Relaxed structures from a DFT study of the reaction SiH4(g) → SiH3* + H* (dissociative adsorption; SiH3 goes to the P atom and H to the Ge atom) at the two atoms of one dimer (bare Ge and bare P) on clean Ge(001)-2×1

They can include metastable forms and reference structures, such as a clean host or a free molecule. Learned potentials proposed many of the starting structures, and made any amorphous part.

A slab (Ge111H36PSi, net moment 1 μB), relaxed in r2SCAN+rVV10 with the first 64 atoms held:
149
Lattice="16.001 0 0 0 16.001 0 0 0 25" pbc="T T F"
H 2 0.829 6
H 6 0.829 6
H 10.001 0.829 6
H 14.001 0.829 6
H 2 3.171 6
H 6 3.171 6
H 10.001 3.171 6
H 14.001 3.171 6
H 2 4.829 6
H 6 4.829 6
H 10.001 4.829 6
H 14.001 4.829 6
H 2 7.171 6
H 6 7.171 6
H 10.001 7.171 6
H 14.001 7.171 6
H 2 8.83 6
H 6 8.83 6
H 10.001 8.83 6
H 14.001 8.83 6
H 2 11.172 6
H 6 11.172 6
H 10.001 11.172 6
H 14.001 11.172 6
H 2 12.83 6
H 6 12.83 6
H 10.001 12.83 6
H 14.001 12.83 6
H 2 15.172 6
H 6 15.172 6
H 10.001 15.172 6
H 14.001 15.172 6
Ge 2 2 7
Ge 6 2 7
Ge 10.001 2 7
Ge 14.001 2 7
Ge 2 6 7
Ge 6 6 7
Ge 10.001 6 7
Ge 14.001 6 7
Ge 2 10.001 7
Ge 6 10.001 7
Ge 10.001 10.001 7
Ge 14.001 10.001 7
Ge 2 14.001 7
Ge 6 14.001 7
Ge 10.001 14.001 7
Ge 14.001 14.001 7
Ge 0 2 8.414
Ge 4 2 8.414
Ge 8.001 2 8.414
Ge 12.001 2 8.414
Ge 0 6 8.414
Ge 4 6 8.414
Ge 8.001 6 8.414
Ge 12.001 6 8.414
Ge 0 10.001 8.414
Ge 4 10.001 8.414
Ge 8.001 10.001 8.414
Ge 12.001 10.001 8.414
Ge 0 14.001 8.414
Ge 4 14.001 8.414
Ge 8.001 14.001 8.414
Ge 12.001 14.001 8.414
Ge 4.063 0 9.824
Ge 7.989 0.003 9.822
Ge 12.058 -0.001 9.828
Ge 15.983 0 9.83
Ge 4.02 4.002 9.83
Ge 7.941 3.999 9.825
Ge 12.018 3.997 9.819
Ge 15.937 4.002 9.828
Ge 4.065 8 9.827
Ge 7.973 7.998 9.811
Ge 12.05 8.002 9.822
Ge 15.993 8.001 9.822
Ge 4.02 11.999 9.828
Ge 7.941 12.002 9.821
Ge 12.02 12.004 9.816
Ge 15.939 11.999 9.826
Ge 2.031 -0.001 11.146
Ge 1.969 4 11.146
Ge 9.98 3.985 11.138
Ge 2.033 8.002 11.149
Ge 10.008 7.998 11.128
Ge 1.971 12 11.144
Ge 9.98 12.014 11.127
Ge 10.027 0.002 11.151
Ge 6.033 0.002 11.325
Ge 5.98 4.008 11.342
Ge 13.965 4.003 11.338
Ge 6.032 7.998 11.334
Ge 14.029 8.004 11.313
Ge 5.98 11.994 11.337
Ge 13.967 12 11.334
Ge 14.023 15.999 11.34
Ge 2 2 12.537
Ge 9.999 1.999 12.543
Ge 2.001 6 12.537
Ge 9.956 5.992 12.491
Ge 2.003 10.004 12.54
Ge 9.948 10.006 12.475
Ge 2.002 13.998 12.536
Ge 9.998 14.002 12.522
Ge 6.005 2 12.791
Ge 13.993 2.003 12.802
Ge 6.024 6.009 12.815
Ge 14.009 6.022 12.788
Ge 6.032 9.991 12.803
Ge 14.009 9.987 12.789
Ge 6.015 14.004 12.784
Ge 13.995 13.993 12.805
Ge 11.844 9.876 14.015
Ge 3.917 1.873 14.128
Ge 11.904 1.89 14.144
Ge 0.085 2.129 14.131
Ge 8.088 2.127 14.136
Ge 0.089 5.872 14.138
Ge 8.14 5.91 14.125
Ge 3.92 6.132 14.132
Ge 11.866 6.14 14.054
Ge 3.933 9.864 14.122
Ge 0.093 10.127 14.143
Ge 8.139 10.114 14.117
Ge 0.091 13.869 14.135
Ge 8.096 13.857 14.124
Ge 3.928 14.14 14.119
Ge 11.881 14.107 14.107
Ge 0.989 0.001 14.917
Ge 3.017 4.003 14.917
Ge 0.995 7.998 14.926
Ge 3.056 12.001 14.9
Ge 8.99 15.992 14.903
Ge 10.969 4.02 14.953
Ge 10.991 11.981 15.022
Ge 8.87 8.013 15.223
P 11.288 8.019 15.389
Ge 3.381 0.001 15.74
Ge 0.625 3.996 15.747
Ge 8.586 4.019 15.729
Ge 3.385 8.003 15.745
Ge 0.676 12.002 15.735
Ge 11.373 15.983 15.732
Ge 8.551 11.984 15.765
H 13.813 10.733 16.596
H 13.807 13.198 16.67
H 11.752 11.951 16.888
Si 13.25 11.946 17.221
H 13.329 11.901 18.699

A slab (Ge111H36PSi, net moment 1 μB), relaxed in r2SCAN+rVV10 with the first 64 atoms held:
149
Lattice="16.001 0 0 0 16.001 0 0 0 25" pbc="T T F"
H 2 0.829 6
H 6 0.829 6
H 10.001 0.829 6
H 14.001 0.829 6
H 2 3.171 6
H 6 3.171 6
H 10.001 3.171 6
H 14.001 3.171 6
H 2 4.829 6
H 6 4.829 6
H 10.001 4.829 6
H 14.001 4.829 6
H 2 7.171 6
H 6 7.171 6
H 10.001 7.171 6
H 14.001 7.171 6
H 2 8.83 6
H 6 8.83 6
H 10.001 8.83 6
H 14.001 8.83 6
H 2 11.172 6
H 6 11.172 6
H 10.001 11.172 6
H 14.001 11.172 6
H 2 12.83 6
H 6 12.83 6
H 10.001 12.83 6
H 14.001 12.83 6
H 2 15.172 6
H 6 15.172 6
H 10.001 15.172 6
H 14.001 15.172 6
Ge 2 2 7
Ge 6 2 7
Ge 10.001 2 7
Ge 14.001 2 7
Ge 2 6 7
Ge 6 6 7
Ge 10.001 6 7
Ge 14.001 6 7
Ge 2 10.001 7
Ge 6 10.001 7
Ge 10.001 10.001 7
Ge 14.001 10.001 7
Ge 2 14.001 7
Ge 6 14.001 7
Ge 10.001 14.001 7
Ge 14.001 14.001 7
Ge 0 2 8.414
Ge 4 2 8.414
Ge 8.001 2 8.414
Ge 12.001 2 8.414
Ge 0 6 8.414
Ge 4 6 8.414
Ge 8.001 6 8.414
Ge 12.001 6 8.414
Ge 0 10.001 8.414
Ge 4 10.001 8.414
Ge 8.001 10.001 8.414
Ge 12.001 10.001 8.414
Ge 0 14.001 8.414
Ge 4 14.001 8.414
Ge 8.001 14.001 8.414
Ge 12.001 14.001 8.414
Ge 4.066 0 9.826
Ge 7.992 0 9.829
Ge 12.045 0 9.836
Ge 15.982 0 9.83
Ge 4.018 4.001 9.828
Ge 7.939 3.999 9.822
Ge 12.021 3.997 9.815
Ge 15.94 4.003 9.827
Ge 4.06 8 9.823
Ge 7.974 8 9.811
Ge 12.049 8 9.82
Ge 15.996 8.001 9.82
Ge 4.019 11.999 9.828
Ge 7.94 12.003 9.822
Ge 12.023 12.004 9.814
Ge 15.94 11.998 9.827
Ge 2.032 -0.001 11.145
Ge 1.972 4 11.148
Ge 9.981 3.966 11.125
Ge 10.009 8 11.131
Ge 1.972 12 11.148
Ge 9.983 12.035 11.123
Ge 10.02 -0.001 11.182
Ge 2.034 8 11.151
Ge 6.035 -0.001 11.332
Ge 14.02 0 11.336
Ge 5.977 3.998 11.337
Ge 13.967 3.997 11.333
Ge 6.029 7.999 11.327
Ge 14.029 8.001 11.307
Ge 5.977 12.002 11.337
Ge 13.968 12.005 11.334
Ge 2.003 1.999 12.536
Ge 2.007 5.999 12.539
Ge 9.99 5.974 12.464
Ge 2.008 10.001 12.54
Ge 9.992 10.028 12.46
Ge 2.003 14 12.536
Ge 10.001 2.008 12.557
Ge 10.001 13.992 12.556
Ge 6.015 1.998 12.799
Ge 13.997 2.003 12.8
Ge 6.008 6.007 12.797
Ge 14.023 6.017 12.779
Ge 6.009 9.993 12.794
Ge 14.023 9.985 12.778
Ge 6.014 14.003 12.801
Ge 13.997 13.999 12.803
Ge 11.879 6.087 14.032
Ge 11.878 9.92 14.029
Ge 3.921 1.871 14.126
Ge 11.908 1.904 14.132
Ge 0.089 2.128 14.129
Ge 8.134 5.812 14.088
Ge 0.092 5.865 14.136
Ge 3.92 6.131 14.142
Ge 3.921 9.875 14.141
Ge 0.092 10.133 14.136
Ge 8.137 10.188 14.082
Ge 0.09 13.869 14.13
Ge 3.92 14.135 14.127
Ge 11.907 14.103 14.134
Ge 8.095 2.131 14.151
Ge 8.096 13.868 14.15
Ge 8.969 8 14.784
Ge 0.99 -0.001 14.913
Ge 9.003 -0.001 14.895
Ge 3.022 3.997 14.919
Ge 0.977 7.999 14.91
Ge 3.022 12.008 14.92
Ge 11.014 4.01 15.004
Ge 11.014 11.997 15.007
P 11.264 8.004 15.322
Ge 3.378 0.003 15.741
Ge 11.37 0.003 15.721
Ge 0.63 3.993 15.748
Ge 3.354 8.003 15.745
Ge 8.616 4.009 15.782
Ge 0.63 12.003 15.75
Ge 8.614 11.987 15.779
H 6.277 9.181 16.697
H 6.299 6.745 16.801
H 8.326 7.999 17.138
Si 6.841 7.995 17.38
H 6.595 8.056 18.838

A slab (Ge111H36PSi, net moment 1 μB), relaxed in r2SCAN+rVV10 with the first 64 atoms held:
149
Lattice="16.001 0 0 0 16.001 0 0 0 25" pbc="T T F"
H 2 0.829 6
H 6 0.829 6
H 10.001 0.829 6
H 14.001 0.829 6
H 2 3.171 6
H 6 3.171 6
H 10.001 3.171 6
H 14.001 3.171 6
H 2 4.829 6
H 6 4.829 6
H 10.001 4.829 6
H 14.001 4.829 6
H 2 7.171 6
H 6 7.171 6
H 10.001 7.171 6
H 14.001 7.171 6
H 2 8.83 6
H 6 8.83 6
H 10.001 8.83 6
H 14.001 8.83 6
H 2 11.172 6
H 6 11.172 6
H 10.001 11.172 6
H 14.001 11.172 6
H 2 12.83 6
H 6 12.83 6
H 10.001 12.83 6
H 14.001 12.83 6
H 2 15.172 6
H 6 15.172 6
H 10.001 15.172 6
H 14.001 15.172 6
Ge 2 2 7
Ge 6 2 7
Ge 10.001 2 7
Ge 14.001 2 7
Ge 2 6 7
Ge 6 6 7
Ge 10.001 6 7
Ge 14.001 6 7
Ge 2 10.001 7
Ge 6 10.001 7
Ge 10.001 10.001 7
Ge 14.001 10.001 7
Ge 2 14.001 7
Ge 6 14.001 7
Ge 10.001 14.001 7
Ge 14.001 14.001 7
Ge 0 2 8.414
Ge 4 2 8.414
Ge 8.001 2 8.414
Ge 12.001 2 8.414
Ge 0 6 8.414
Ge 4 6 8.414
Ge 8.001 6 8.414
Ge 12.001 6 8.414
Ge 0 10.001 8.414
Ge 4 10.001 8.414
Ge 8.001 10.001 8.414
Ge 12.001 10.001 8.414
Ge 0 14.001 8.414
Ge 4 14.001 8.414
Ge 8.001 14.001 8.414
Ge 12.001 14.001 8.414
Ge 4.064 0 9.824
Ge 7.99 0 9.826
Ge 12.059 0 9.826
Ge 15.984 0 9.829
Ge 4.018 4.002 9.83
Ge 7.938 3.999 9.824
Ge 12.017 3.997 9.817
Ge 15.936 4.002 9.826
Ge 4.065 8 9.827
Ge 7.974 8.001 9.816
Ge 12.052 8 9.819
Ge 15.994 8.001 9.821
Ge 4.018 11.999 9.829
Ge 7.938 12.002 9.824
Ge 12.019 12.004 9.816
Ge 15.937 11.999 9.826
Ge 2.032 0 11.145
Ge 1.968 4.002 11.146
Ge 9.978 3.983 11.132
Ge 2.033 8.002 11.148
Ge 10.014 8.001 11.13
Ge 1.968 12 11.145
Ge 9.979 12.02 11.13
Ge 10.032 0.001 11.155
Ge 6.031 -0.001 11.33
Ge 14.023 0 11.335
Ge 5.976 4.008 11.342
Ge 13.963 4.001 11.333
Ge 6.03 8.001 11.34
Ge 14.029 8.001 11.309
Ge 5.977 11.993 11.342
Ge 13.964 12.001 11.333
Ge 1.998 2.001 12.535
Ge 9.998 2.001 12.539
Ge 1.996 6.001 12.538
Ge 9.954 5.989 12.484
Ge 1.998 10.002 12.539
Ge 9.959 10.015 12.482
Ge 1.999 14 12.533
Ge 9.998 14.001 12.537
Ge 5.999 2 12.791
Ge 13.993 2.004 12.797
Ge 6.014 6.009 12.816
Ge 14.005 6.018 12.783
Ge 6.016 9.993 12.816
Ge 14.006 9.984 12.782
Ge 6.001 14 12.794
Ge 13.994 13.998 12.799
Ge 11.862 6.129 14.046
Ge 11.864 9.873 14.045
Ge 3.912 1.87 14.129
Ge 11.903 1.892 14.137
Ge 0.083 2.128 14.128
Ge 8.084 2.127 14.13
Ge 0.08 5.867 14.134
Ge 8.133 5.897 14.115
Ge 3.913 6.131 14.136
Ge 3.913 9.869 14.136
Ge 0.081 10.128 14.134
Ge 8.137 10.109 14.11
Ge 0.085 13.868 14.128
Ge 8.087 13.87 14.131
Ge 3.911 14.129 14.129
Ge 11.903 14.11 14.135
Ge 8.988 -0.001 14.909
Ge 3.011 4 14.917
Ge 10.97 4.016 14.947
Ge 0.972 7.997 14.916
Ge 3.013 11.999 14.918
Ge 10.972 11.987 14.944
Ge 0.983 15.999 14.914
Ge 8.871 8.004 15.19
P 11.275 8.002 15.387
Ge 3.373 0 15.742
Ge 11.37 0 15.74
Ge 0.617 3.994 15.746
Ge 8.587 4.015 15.727
Ge 3.353 8.001 15.74
Ge 0.62 12.001 15.746
Ge 8.591 11.982 15.731
H 6.117 9.668 16.572
H 6.343 7.377 17.334
Si 6.347 8.8 17.756
H 7.659 9.144 18.357
H 5.266 9.029 18.746
